Relaxed structures from a DFT study of Ta on Rh's site at the 1/2⟨110⟩ edge dislocation in Rh (Fm-3m)

They can include metastable forms and reference structures, such as a clean host or a free molecule. Learned potentials proposed many of the starting structures, and made any amorphous part.

The defect in the dipole's cell (Rh743Ta), relaxed in PBEsol with the first 504 atoms held:
744
Lattice="41.6992 0 0 0.0692 26.1953 2.3156 0 0 9.2623" pbc="T T T"
Rh 36.153 1.019 0.745
Rh 38.925 1.153 0.724
Rh 0.006 1.285 0.7
Rh 11.214 1.309 0.691
Rh 2.791 1.379 0.671
Rh 5.601 1.407 0.656
Rh 8.422 1.389 0.664
Rh 22.491 7.32 0.716
Rh 25.157 7.276 0.715
Rh 27.825 7.275 0.715
Rh 30.493 7.317 0.715
Rh 19.832 7.403 0.717
Rh 33.156 7.396 0.716
Rh 17.188 7.516 0.725
Rh 35.806 7.503 0.72
Rh 38.43 7.634 0.739
Rh 33.389 0.894 0.767
Rh 14.578 7.658 0.751
Rh 12.017 7.824 0.811
Rh 41.007 7.792 0.788
Rh 1.848 7.905 0.868
Rh 4.384 7.889 0.949
Rh 9.481 7.899 0.9
Rh 6.939 7.875 0.963
Rh 7.033 3.547 1.344
Rh 12.718 3.399 1.441
Rh 1.308 3.503 1.411
Rh 9.903 3.521 1.391
Rh 4.162 3.551 1.354
Rh 29.216 2.93 1.529
Rh 31.953 3.004 1.519
Rh 34.696 3.109 1.502
Rh 37.447 3.234 1.481
Rh 15.493 3.253 1.474
Rh 40.213 3.371 1.452
Rh 21.224 9.548 1.485
Rh 23.859 9.484 1.477
Rh 26.498 9.463 1.474
Rh 29.138 9.481 1.477
Rh 31.776 9.541 1.483
Rh 18.597 9.649 1.496
Rh 34.407 9.638 1.492
Rh 15.987 9.783 1.515
Rh 37.022 9.764 1.509
Rh 13.395 9.936 1.548
Rh 39.62 9.91 1.537
Rh 34.248 16.243 1.51
Rh 36.844 16.389 1.54
Rh 0.509 10.043 1.577
Rh 3.093 10.103 1.615
Rh 5.663 10.103 1.632
Rh 8.229 10.099 1.623
Rh 10.809 10.058 1.59
Rh 39.457 16.518 1.558
Rh 0.388 16.619 1.567
Rh 10.941 16.633 1.568
Rh 3.026 16.684 1.574
Rh 5.665 16.708 1.577
Rh 8.304 16.691 1.575
Rh 5.607 5.671 1.94
Rh 2.731 5.662 2.002
Rh 8.459 5.662 1.965
Rh 11.401 5.601 2.108
Rh 16.992 5.339 2.244
Rh 35.967 5.327 2.25
Rh 14.24 5.472 2.208
Rh 38.702 5.452 2.223
Rh 41.498 5.583 2.156
Rh 30.432 11.698 2.241
Rh 7.062 25.436 2.25
Rh 22.426 5.138 2.272
Rh 25.132 5.09 2.277
Rh 27.836 5.09 2.277
Rh 30.541 5.136 2.273
Rh 19.714 5.225 2.262
Rh 33.25 5.219 2.264
Rh 33.052 11.78 2.257
Rh 35.662 11.901 2.276
Rh 38.263 12.043 2.299
Rh 14.754 12.065 2.305
Rh 12.157 12.201 2.336
Rh 40.862 12.181 2.328
Rh 32.866 18.359 2.256
Rh 35.438 18.519 2.309
Rh 38.056 18.652 2.33
Rh 1.667 18.846 2.336
Rh 40.704 18.763 2.335
Rh 4.334 18.893 2.336
Rh 7.002 18.897 2.336
Rh 9.669 18.858 2.336
Rh 34.92 25 2.33
Rh 37.693 25.135 2.309
Rh 12.598 25.284 2.283
Rh 40.458 25.262 2.287
Rh 1.52 25.368 2.266
Rh 4.286 25.429 2.251
Rh 9.834 25.385 2.261
Rh 1.765 12.274 2.36
Rh 4.365 12.309 2.383
Rh 6.959 12.308 2.386
Rh 9.555 12.281 2.368
Rh 32.139 24.871 2.355
Rh 37.538 1.086 3.05
Rh 12.607 1.247 3.021
Rh 40.314 1.221 3.028
Rh 1.398 1.339 3
Rh 4.191 1.401 2.976
Rh 7.014 1.404 2.972
Rh 9.82 1.358 2.991
Rh 23.824 7.293 3.031
Rh 26.491 7.27 3.03
Rh 29.16 7.291 3.031
Rh 21.16 7.357 3.032
Rh 31.826 7.352 3.031
Rh 34.484 7.447 3.033
Rh 18.507 7.456 3.035
Rh 15.878 7.583 3.05
Rh 37.122 7.566 3.042
Rh 31.704 13.924 3.019
Rh 34.305 14.039 3.05
Rh 32.009 0.839 3.093
Rh 34.77 0.955 3.071
Rh 13.291 7.742 3.093
Rh 39.725 7.71 3.074
Rh 0.58 7.864 3.14
Rh 36.904 14.182 3.078
Rh 39.507 14.319 3.099
Rh 0.423 14.427 3.116
Rh 10.9 14.44 3.12
Rh 3.044 14.491 3.131
Rh 5.663 14.512 3.139
Rh 8.281 14.496 3.134
Rh 36.52 20.767 3.131
Rh 39.245 20.887 3.111
Rh 0.26 20.987 3.099
Rh 11.084 21.003 3.098
Rh 2.967 21.057 3.092
Rh 5.671 21.086 3.089
Rh 8.376 21.067 3.091
Rh 3.115 7.908 3.229
Rh 10.748 7.88 3.169
Rh 33.753 20.635 3.176
Rh 5.66 7.875 3.282
Rh 8.213 7.888 3.255
Rh 2.727 3.541 3.696
Rh 5.598 3.55 3.658
Rh 8.47 3.543 3.677
Rh 11.318 3.47 3.736
Rh 30.584 2.962 3.841
Rh 33.324 3.054 3.827
Rh 36.07 3.17 3.808
Rh 14.108 3.325 3.774
Rh 38.828 3.302 3.783
Rh 41.604 3.441 3.75
Rh 22.541 9.511 3.796
Rh 25.179 9.468 3.791
Rh 27.818 9.467 3.79
Rh 30.457 9.506 3.795
Rh 19.909 9.594 3.805
Rh 33.093 9.586 3.803
Rh 17.29 9.713 3.82
Rh 35.717 9.698 3.815
Rh 38.323 9.835 3.837
Rh 14.689 9.859 3.846
Rh 32.954 16.171 3.806
Rh 35.545 16.317 3.842
Rh 1.567 23.199 3.843
Rh 9.782 23.215 3.841
Rh 4.304 23.256 3.836
Rh 7.043 23.263 3.835
Rh 12.102 10.006 3.884
Rh 40.914 9.983 3.872
Rh 1.802 10.084 3.913
Rh 4.38 10.106 3.942
Rh 6.945 10.101 3.946
Rh 9.517 10.087 3.924
Rh 38.149 16.457 3.866
Rh 12.256 16.589 3.879
Rh 40.77 16.573 3.879
Rh 1.706 16.656 3.886
Rh 4.346 16.701 3.892
Rh 6.985 16.704 3.892
Rh 9.623 16.667 3.887
Rh 35.018 22.852 3.903
Rh 37.778 22.985 3.877
Rh 40.526 23.104 3.858
Rh 9.921 5.642 4.338
Rh 4.181 5.672 4.271
Rh 7.027 5.668 4.258
Rh 1.252 5.631 4.398
Rh 15.623 5.404 4.545
Rh 12.839 5.542 4.488
Rh 40.089 5.519 4.515
Rh 23.779 5.109 4.591
Rh 26.484 5.084 4.593
Rh 29.188 5.107 4.591
Rh 21.071 5.178 4.583
Rh 31.895 5.173 4.585
Rh 18.355 5.279 4.57
Rh 34.607 5.27 4.573
Rh 37.33 5.388 4.554
Rh 29.122 11.675 4.55
Rh 31.743 11.733 4.564
Rh 34.359 11.836 4.581
Rh 36.964 11.971 4.602
Rh 13.456 12.138 4.636
Rh 39.562 12.115 4.629
Rh 34.145 18.441 4.602
Rh 36.742 18.589 4.638
Rh 39.378 18.711 4.65
Rh 36.308 25.068 4.635
Rh 39.076 25.2 4.614
Rh 0.14 25.319 4.592
Rh 11.216 25.34 4.587
Rh 2.901 25.405 4.573
Rh 5.673 25.44 4.565
Rh 8.449 25.417 4.569
Rh 0.464 12.235 4.659
Rh 10.856 12.248 4.668
Rh 3.066 12.298 4.689
Rh 5.662 12.311 4.703
Rh 8.256 12.3 4.695
Rh 0.334 18.808 4.651
Rh 11.001 18.823 4.651
Rh 3 18.874 4.652
Rh 5.669 18.9 4.652
Rh 8.336 18.883 4.652
Rh 33.53 24.933 4.658
Rh 0.006 1.285 5.331
Rh 11.214 1.309 5.322
Rh 2.791 1.379 5.302
Rh 5.601 1.407 5.287
Rh 8.422 1.389 5.295
Rh 22.491 7.32 5.347
Rh 25.157 7.276 5.346
Rh 27.825 7.275 5.346
Rh 30.493 7.317 5.347
Rh 19.832 7.403 5.348
Rh 33.156 7.396 5.347
Rh 33.389 0.894 5.398
Rh 36.153 1.019 5.376
Rh 38.925 1.153 5.355
Rh 17.188 7.516 5.356
Rh 35.806 7.503 5.351
Rh 38.43 7.634 5.37
Rh 14.578 7.658 5.382
Rh 12.017 7.824 5.443
Rh 41.007 7.792 5.419
Rh 33.005 13.975 5.351
Rh 35.604 14.11 5.38
Rh 38.204 14.253 5.405
Rh 12.208 14.394 5.427
Rh 40.813 14.378 5.423
Rh 1.733 14.465 5.44
Rh 9.59 14.474 5.443
Rh 37.885 20.829 5.435
Rh 40.603 20.94 5.42
Rh 1.614 21.026 5.41
Rh 9.729 21.04 5.409
Rh 4.32 21.077 5.406
Rh 7.023 21.083 5.405
Rh 1.848 7.905 5.5
Rh 9.481 7.899 5.531
Rh 4.354 14.506 5.452
Rh 6.972 14.509 5.454
Rh 35.145 20.702 5.464
Rh 4.384 7.889 5.58
Rh 6.939 7.875 5.594
Rh 1.308 3.503 6.042
Rh 7.033 3.547 5.975
Rh 9.903 3.521 6.022
Rh 4.162 3.551 5.985
Rh 34.696 3.109 6.133
Rh 37.447 3.234 6.112
Rh 15.493 3.252 6.105
Rh 12.718 3.399 6.072
Rh 40.213 3.371 6.083
Rh 21.224 9.548 6.116
Rh 23.859 9.484 6.108
Rh 26.498 9.463 6.105
Rh 29.138 9.481 6.108
Rh 31.776 9.541 6.114
Rh 18.597 9.649 6.127
Rh 34.407 9.638 6.123
Rh 15.987 9.783 6.147
Rh 37.022 9.764 6.14
Rh 34.248 16.243 6.141
Rh 5.673 23.266 6.15
Rh 29.216 2.93 6.161
Rh 31.953 3.004 6.15
Rh 13.395 9.936 6.179
Rh 39.62 9.91 6.169
Rh 0.509 10.043 6.208
Rh 3.093 10.103 6.246
Rh 10.809 10.058 6.221
Rh 36.844 16.389 6.171
Rh 39.457 16.518 6.189
Rh 0.388 16.619 6.198
Rh 10.941 16.633 6.199
Rh 3.026 16.684 6.205
Rh 5.665 16.708 6.208
Rh 8.304 16.691 6.206
Rh 33.633 22.782 6.235
Rh 36.4 22.92 6.205
Rh 39.153 23.047 6.183
Rh 0.198 23.155 6.166
Rh 2.935 23.233 6.154
Rh 8.413 23.245 6.153
Rh 11.152 23.174 6.163
Rh 5.663 10.103 6.263
Rh 8.229 10.099 6.254
Rh 2.731 5.662 6.633
Rh 5.607 5.671 6.571
Rh 8.459 5.662 6.597
Rh 11.401 5.601 6.739
Rh 14.24 5.472 6.839
Rh 41.498 5.583 6.787
Rh 22.426 5.138 6.903
Rh 25.132 5.09 6.908
Rh 27.836 5.09 6.908
Rh 30.541 5.136 6.904
Rh 19.714 5.225 6.893
Rh 33.25 5.219 6.895
Rh 16.992 5.339 6.875
Rh 35.967 5.327 6.881
Rh 38.702 5.452 6.854
Rh 30.432 11.698 6.872
Rh 33.052 11.78 6.888
Rh 35.662 11.901 6.907
Rh 38.263 12.043 6.93
Rh 14.754 12.065 6.936
Rh 32.866 18.359 6.887
Rh 35.438 18.519 6.94
Rh 37.693 25.135 6.94
Rh 12.598 25.284 6.914
Rh 40.458 25.262 6.919
Rh 1.52 25.368 6.897
Rh 4.286 25.429 6.883
Rh 7.062 25.436 6.881
Rh 9.834 25.385 6.892
Rh 12.157 12.201 6.967
Rh 40.862 12.181 6.959
Rh 1.765 12.274 6.991
Rh 4.365 12.309 7.014
Rh 6.959 12.308 7.017
Rh 9.555 12.281 6.999
Rh 38.056 18.652 6.961
Rh 1.667 18.846 6.967
Rh 40.704 18.763 6.967
Rh 4.334 18.893 6.967
Rh 7.002 18.897 6.967
Rh 9.669 18.858 6.967
Rh 32.139 24.871 6.986
Rh 34.92 25 6.961
Rh 1.398 1.339 7.631
Rh 4.191 1.401 7.607
Rh 7.014 1.404 7.603
Rh 9.82 1.358 7.622
Rh 31.704 13.924 7.65
Rh 32.009 0.839 7.724
Rh 34.77 0.955 7.702
Rh 37.538 1.086 7.681
Rh 12.607 1.247 7.652
Rh 40.314 1.221 7.659
Rh 23.824 7.293 7.662
Rh 26.491 7.27 7.661
Rh 29.16 7.291 7.662
Rh 21.16 7.357 7.663
Rh 31.826 7.352 7.662
Rh 34.484 7.447 7.663
Rh 18.507 7.456 7.666
Rh 15.878 7.583 7.681
Rh 37.122 7.566 7.673
Rh 13.291 7.742 7.723
Rh 39.725 7.71 7.705
Rh 34.305 14.039 7.682
Rh 36.904 14.182 7.709
Rh 39.507 14.319 7.73
Rh 0.423 14.427 7.747
Rh 39.245 20.887 7.742
Rh 0.26 20.987 7.73
Rh 11.084 21.003 7.729
Rh 2.967 21.057 7.723
Rh 5.671 21.086 7.721
Rh 8.376 21.067 7.722
Rh 0.58 7.864 7.771
Rh 10.748 7.88 7.8
Rh 10.9 14.44 7.751
Rh 3.044 14.491 7.762
Rh 5.663 14.512 7.77
Rh 8.281 14.496 7.765
Rh 33.753 20.635 7.808
Rh 36.52 20.767 7.763
Rh 3.115 7.909 7.86
Rh 5.66 7.875 7.913
Rh 8.213 7.888 7.885
Rh 2.727 3.541 8.327
Rh 5.598 3.55 8.288
Rh 8.47 3.543 8.308
Rh 36.07 3.17 8.439
Rh 14.108 3.325 8.405
Rh 38.828 3.302 8.414
Rh 41.604 3.441 8.381
Rh 11.318 3.469 8.366
Rh 22.541 9.511 8.427
Rh 25.179 9.468 8.421
Rh 27.818 9.467 8.421
Rh 30.457 9.506 8.426
Rh 19.909 9.594 8.436
Rh 33.093 9.586 8.434
Rh 35.717 9.698 8.446
Rh 32.954 16.171 8.437
Rh 30.584 2.962 8.472
Rh 33.324 3.054 8.457
Rh 17.29 9.713 8.451
Rh 38.323 9.835 8.468
Rh 14.689 9.859 8.477
Rh 12.102 10.006 8.515
Rh 40.914 9.983 8.503
Rh 1.802 10.084 8.544
Rh 35.545 16.317 8.473
Rh 38.149 16.457 8.497
Rh 12.256 16.589 8.51
Rh 40.77 16.573 8.51
Rh 1.706 16.656 8.517
Rh 4.346 16.701 8.523
Rh 6.985 16.704 8.523
Rh 9.623 16.667 8.518
Rh 35.018 22.852 8.534
Rh 37.778 22.985 8.508
Rh 40.526 23.104 8.489
Rh 1.567 23.199 8.474
Rh 9.782 23.215 8.472
Rh 4.304 23.256 8.467
Rh 7.043 23.263 8.466
Rh 4.38 10.106 8.573
Rh 6.945 10.101 8.577
Rh 9.517 10.087 8.555
Rh 4.181 5.672 8.902
Rh 7.027 5.668 8.889
Rh 1.251 5.631 9.029
Rh 9.921 5.642 8.969
Rh 12.839 5.542 9.119
Rh 40.089 5.519 9.145
Rh 23.779 5.109 9.221
Rh 26.484 5.084 9.224
Rh 29.188 5.107 9.222
Rh 21.071 5.178 9.214
Rh 31.895 5.173 9.216
Rh 18.355 5.279 9.201
Rh 34.607 5.27 9.204
Rh 15.623 5.404 9.176
Rh 37.33 5.388 9.185
Rh 29.122 11.675 9.181
Rh 31.743 11.733 9.195
Rh 34.359 11.836 9.212
Rh 36.964 11.971 9.233
Rh 34.145 18.441 9.233
Rh 39.076 25.2 9.245
Rh 0.14 25.319 9.223
Rh 11.216 25.34 9.218
Rh 2.901 25.405 9.204
Rh 5.673 25.44 9.196
Rh 8.449 25.417 9.2
Rh 13.456 12.138 9.266
Rh 39.562 12.115 9.259
Rh 0.464 12.235 9.29
Rh 10.856 12.248 9.299
Rh 3.066 12.298 9.32
Rh 5.662 12.311 9.334
Rh 8.256 12.3 9.326
Rh 36.742 18.589 9.269
Rh 39.378 18.711 9.28
Rh 0.334 18.808 9.282
Rh 11.001 18.823 9.282
Rh 3 18.874 9.282
Rh 5.669 18.9 9.283
Rh 8.336 18.883 9.282
Rh 33.53 24.933 9.288
Rh 36.308 25.068 9.266
Rh 33.005 13.975 9.982
Rh 35.604 14.11 10.011
Rh 38.204 14.253 10.035
Rh 1.614 21.026 10.041
Rh 9.729 21.04 10.04
Rh 4.32 21.078 10.036
Rh 7.023 21.083 10.036
Rh 12.208 14.394 10.057
Rh 40.813 14.378 10.054
Rh 1.733 14.465 10.071
Rh 4.354 14.506 10.083
Rh 6.972 14.509 10.085
Rh 9.59 14.474 10.074
Rh 35.145 20.702 10.095
Rh 37.885 20.829 10.066
Rh 40.603 20.94 10.051
Rh 36.4 22.92 10.836
Rh 39.153 23.047 10.813
Rh 0.198 23.155 10.796
Rh 2.935 23.233 10.785
Rh 8.413 23.245 10.784
Rh 11.152 23.174 10.794
Rh 5.673 23.266 10.781
Rh 33.633 22.782 10.866
Rh 16.78 1.033 0.742
Rh 14 1.176 0.719
Rh 25.087 0.742 0.799
Rh 27.865 0.74 0.8
Rh 22.317 0.793 0.787
Rh 30.632 0.794 0.788
Rh 19.552 0.902 0.764
Rh 23.947 16.044 1.428
Rh 29.078 16.065 1.431
Rh 23.739 2.933 1.529
Rh 26.48 2.907 1.532
Rh 21 3.008 1.518
Rh 18.252 3.12 1.499
Rh 21.356 16.114 1.467
Rh 31.661 16.115 1.469
Rh 18.77 16.246 1.507
Rh 16.178 16.405 1.539
Rh 13.568 16.535 1.557
Rh 22.69 18.266 2.122
Rh 25.23 18.291 2.084
Rh 27.79 18.283 2.095
Rh 22.576 11.702 2.24
Rh 25.195 11.662 2.229
Rh 27.812 11.663 2.23
Rh 30.328 18.26 2.173
Rh 19.958 11.787 2.258
Rh 17.35 11.913 2.278
Rh 20.155 18.361 2.253
Rh 17.588 18.532 2.308
Rh 14.973 18.668 2.328
Rh 12.328 18.779 2.334
Rh 18.151 25.008 2.331
Rh 15.368 25.153 2.307
Rh 23.727 24.789 2.386
Rh 26.547 24.767 2.396
Rh 29.361 24.788 2.385
Rh 20.94 24.872 2.358
Rh 15.39 1.106 3.047
Rh 21.311 13.931 3.017
Rh 23.912 13.871 2.991
Rh 26.506 13.861 2.979
Rh 29.101 13.869 2.99
Rh 18.709 14.043 3.049
Rh 26.48 0.736 3.119
Rh 20.935 0.845 3.091
Rh 23.701 0.761 3.11
Rh 29.252 0.761 3.112
Rh 18.166 0.965 3.069
Rh 16.115 14.199 3.079
Rh 13.513 14.338 3.101
Rh 16.506 20.782 3.132
Rh 13.796 20.906 3.111
Rh 19.309 20.645 3.189
Ta 22.237 20.511 3.343
Rh 30.88 20.531 3.301
Rh 25.123 20.509 3.416
Rh 27.995 20.499 3.413
Rh 25.22 16.078 3.733
Rh 27.789 16.066 3.736
Rh 25.11 2.913 3.847
Rh 27.846 2.909 3.846
Rh 22.37 2.963 3.842
Rh 19.627 3.061 3.825
Rh 16.878 3.18 3.802
Rh 22.65 16.092 3.761
Rh 30.367 16.079 3.764
Rh 20.064 16.165 3.8
Rh 17.477 16.329 3.84
Rh 14.875 16.473 3.865
Rh 20.845 22.704 3.943
Rh 32.242 22.715 3.938
Rh 18.042 22.858 3.903
Rh 15.274 23.005 3.877
Rh 12.524 23.125 3.856
Rh 23.664 22.63 4.001
Rh 26.55 22.621 4.022
Rh 29.421 22.631 3.995
Rh 23.951 18.315 4.418
Rh 26.509 18.3 4.39
Rh 29.059 18.262 4.445
Rh 23.886 11.678 4.549
Rh 26.503 11.659 4.543
Rh 21.4 18.273 4.536
Rh 31.594 18.293 4.532
Rh 21.266 11.738 4.564
Rh 18.652 11.844 4.583
Rh 16.051 11.988 4.606
Rh 18.873 18.445 4.593
Rh 16.284 18.605 4.635
Rh 13.652 18.728 4.648
Rh 16.755 25.083 4.634
Rh 13.981 25.222 4.61
Rh 22.329 24.827 4.69
Rh 25.17 24.797 4.718
Rh 27.96 24.77 4.708
Rh 30.753 24.823 4.687
Rh 19.52 24.96 4.664
Rh 22.613 13.893 5.316
Rh 25.209 13.865 5.296
Rh 27.802 13.861 5.297
Rh 30.402 13.889 5.319
Rh 20.009 13.975 5.349
Rh 25.088 0.741 5.433
Rh 27.868 0.741 5.434
Rh 22.317 0.794 5.418
Rh 30.632 0.794 5.42
Rh 19.551 0.9 5.397
Rh 16.78 1.033 5.375
Rh 14 1.176 5.35
Rh 17.413 14.122 5.381
Rh 14.816 14.271 5.406
Rh 15.154 20.848 5.438
Rh 12.439 20.959 5.419
Rh 32.341 20.574 5.539
Rh 17.902 20.713 5.463
Rh 20.77 20.575 5.568
Rh 23.676 20.525 5.72
Rh 26.544 20.502 5.734
Rh 29.413 20.505 5.693
Rh 26.505 16.07 6.047
Rh 20.999 3.009 6.149
Rh 18.253 3.119 6.131
Rh 21.359 16.095 6.111
Rh 23.937 16.08 6.058
Rh 29.076 16.066 6.062
Rh 31.66 16.115 6.1
Rh 18.773 16.249 6.138
Rh 23.739 2.933 6.16
Rh 26.479 2.906 6.164
Rh 16.179 16.404 6.17
Rh 13.568 16.535 6.188
Rh 19.432 22.784 6.232
Rh 16.659 22.934 6.204
Rh 13.897 23.068 6.181
Rh 25.121 22.629 6.333
Rh 27.979 22.62 6.33
Rh 22.245 22.666 6.297
Rh 30.839 22.657 6.278
Rh 25.228 18.304 6.71
Rh 27.787 18.287 6.723
Rh 22.685 18.271 6.784
Rh 30.327 18.261 6.803
Rh 22.576 11.702 6.872
Rh 25.194 11.664 6.859
Rh 27.812 11.662 6.861
Rh 19.957 11.785 6.889
Rh 17.35 11.914 6.909
Rh 20.15 18.36 6.876
Rh 17.587 18.531 6.937
Rh 15.368 25.153 6.937
Rh 14.973 18.67 6.959
Rh 12.329 18.78 6.965
Rh 23.734 24.788 7.009
Rh 26.552 24.769 7.033
Rh 29.359 24.786 7.014
Rh 20.93 24.874 6.983
Rh 18.147 25.009 6.965
Rh 21.31 13.926 7.65
Rh 23.912 13.875 7.619
Rh 26.506 13.861 7.608
Rh 29.102 13.869 7.621
Rh 26.477 0.733 7.749
Rh 20.934 0.844 7.724
Rh 23.701 0.762 7.743
Rh 29.25 0.761 7.744
Rh 18.168 0.964 7.701
Rh 15.392 1.104 7.678
Rh 18.71 14.046 7.681
Rh 16.115 14.199 7.71
Rh 13.514 14.338 7.732
Rh 13.796 20.906 7.742
Rh 19.257 20.636 7.811
Rh 16.52 20.784 7.765
Rh 30.882 20.531 7.932
Rh 22.235 20.533 7.975
Rh 27.968 20.499 8.048
Rh 25.175 20.505 8.055
Rh 16.875 3.183 8.434
Rh 22.652 16.087 8.396
Rh 25.226 16.072 8.366
Rh 27.791 16.065 8.366
Rh 30.368 16.08 8.395
Rh 20.064 16.175 8.436
Rh 25.109 2.913 8.478
Rh 27.848 2.912 8.478
Rh 22.37 2.966 8.472
Rh 19.628 3.06 8.456
Rh 17.477 16.329 8.471
Rh 14.876 16.474 8.496
Rh 18.042 22.864 8.54
Rh 15.274 23.004 8.508
Rh 12.523 23.124 8.487
Rh 23.685 22.627 8.633
Rh 29.416 22.628 8.623
Rh 20.825 22.703 8.571
Rh 32.242 22.715 8.569
Rh 26.556 22.632 8.662
Rh 26.512 18.298 9.025
Rh 21.417 18.296 9.144
Rh 23.96 18.284 9.052
Rh 29.06 18.262 9.075
Rh 21.266 11.739 9.194
Rh 23.886 11.677 9.179
Rh 26.503 11.661 9.174
Rh 18.652 11.845 9.214
Rh 16.051 11.989 9.237
Rh 31.595 18.294 9.163
Rh 18.878 18.445 9.231
Rh 13.982 25.222 9.241
Rh 16.288 18.605 9.268
Rh 13.654 18.728 9.28
Rh 22.331 24.838 9.3
Rh 25.132 24.772 9.342
Rh 27.962 24.773 9.342
Rh 30.751 24.822 9.317
Rh 19.548 24.936 9.29
Rh 16.755 25.083 9.267
Rh 22.611 13.889 9.948
Rh 25.211 13.862 9.927
Rh 27.804 13.861 9.928
Rh 30.403 13.889 9.95
Rh 20.008 13.977 9.98
Rh 17.412 14.122 10.012
Rh 14.816 14.272 10.038
Rh 12.438 20.959 10.05
Rh 17.913 20.714 10.105
Rh 15.156 20.847 10.065
Rh 20.745 20.576 10.196
Rh 32.341 20.574 10.17
Rh 23.695 20.506 10.348
Rh 29.414 20.505 10.318
Rh 26.551 20.5 10.38
Rh 26.51 16.07 10.679
Rh 16.657 22.933 10.839
Rh 13.897 23.067 10.812
Rh 22.248 22.647 10.919
Rh 30.838 22.658 10.908
Rh 19.441 22.783 10.873
Rh 25.11 22.627 10.973
Rh 27.987 22.622 10.967
